Relaxed surfaces of BaTe3CuLi3 (Pmm2)

Miller indices refer to the conventional cell with roughly a = 4.4 Å, b = 4.5 Å, c = 10.1 Å. A slab's termination, or an adsorbate's site, needn't be the most stable one. Unless it was free, the lattice is the bulk crystal's, which may come from another functional.

A (012) slab (4 Ba, 4 Cu, 12 Li and 12 Te atoms), relaxed in r2SCAN+rVV10 with the first 14 atoms held:
32
Lattice="4.3836 0 0 0 13.5941 0 0 0 27.9217" pbc="T T F"
Li 0 9.869 11.637
Te 2.192 2.757 11.903
Te 0 12.557 12.237
Ba 0 5.633 12.345
Te 2.192 8.577 12.729
Cu 0 1.575 12.901
Li 2.192 11.276 13.32
Li 2.192 2.962 14.602
Li 0 12.701 14.988
Te 2.192 5.589 15.254
Te 0 1.795 15.588
Ba 0 8.464 15.696
Te 2.192 11.408 16.08
Cu 0 4.407 16.252
Li 2.192 11.057 8.116
Li 0 7.005 8.344
Te 2.192 0.097 8.46
Te 0 9.752 8.876
Ba 0 2.685 9.215
Te 2.192 5.648 9.226
Cu 0 12.581 9.506
Li 2.192 8.432 9.922
Li 2.192 0.092 11.175
Li 2.192 0.545 16.703
Li 2.192 5.803 17.971
Li 0 1.818 18.404
Te 2.192 8.499 18.832
Ba 0 11.464 18.827
Te 0 4.599 18.979
Cu 0 7.19 19.022
Te 2.192 0.512 19.463
Li 2.192 3.256 19.911

A (102) slab (4 Ba, 4 Cu, 12 Li and 12 Te atoms), relaxed in r2SCAN+rVV10 with the first 14 atoms held:
32
Lattice="4.3872 0 0 0 13.5895 0 0 0 27.9333" pbc="T T F"
Li 0 3.738 11.668
Te 2.194 10.838 11.926
Te 0 1.042 12.26
Ba 0 7.964 12.368
Te 2.194 5.021 12.752
Li 0 12.05 12.949
Li 2.194 2.315 13.335
Cu 2.194 10.606 14.599
Li 0 0.91 15.017
Te 2.194 8.01 15.275
Te 0 11.803 15.609
Ba 0 5.136 15.717
Te 2.194 2.193 16.101
Li 0 9.222 16.298
Li 0 6.649 8.321
Te 2.194 13.554 8.552
Cu 2.194 2.562 8.713
Te 0 3.892 8.79
Te 2.194 7.965 9.244
Ba 0 10.957 9.242
Li 0 1.197 9.531
Li 2.194 5.197 9.959
Cu 2.194 13.442 11.173
Li 2.194 13.04 16.712
Cu 2.194 7.795 17.949
Li 0 11.783 18.44
Te 2.194 5.139 18.688
Ba 0 2.131 18.802
Te 0 8.998 19.04
Te 2.194 13.103 19.478
Li 0 6.41 19.555
Li 2.194 10.36 19.875

A (011) slab (3 Ba, 3 Cu, 9 Li and 9 Te atoms), relaxed in r2SCAN+rVV10 with the first 10 atoms held:
24
Lattice="4.3836 0 0 0 11.272 0 0 0 27.8045" pbc="T T F"
Te 2.192 4.367 11.822
Li 2.192 9.721 11.941
Te 0 8.314 12.536
Li 2.192 6.768 13.189
Te 2.192 0.764 13.345
Cu 0 10.611 13.947
Ba 0 3.378 14.621
Li 0 7.633 15.205
Te 2.192 6.075 15.863
Li 2.192 0.157 15.982
Li 2.192 8.282 8.031
Te 0 6.807 8.495
Li 2.192 5.514 9.255
Te 2.192 10.595 9.33
Cu 0 9.123 9.88
Ba 0 1.487 10.765
Li 0 5.979 11.11
Te 0 9.999 16.67
Cu 0 1.183 17.422
Li 2.192 8.435 17.377
Te 2.192 2.46 17.596
Ba 0 5.228 18.522
Li 0 8.91 19.576
Te 2.192 7.433 19.919
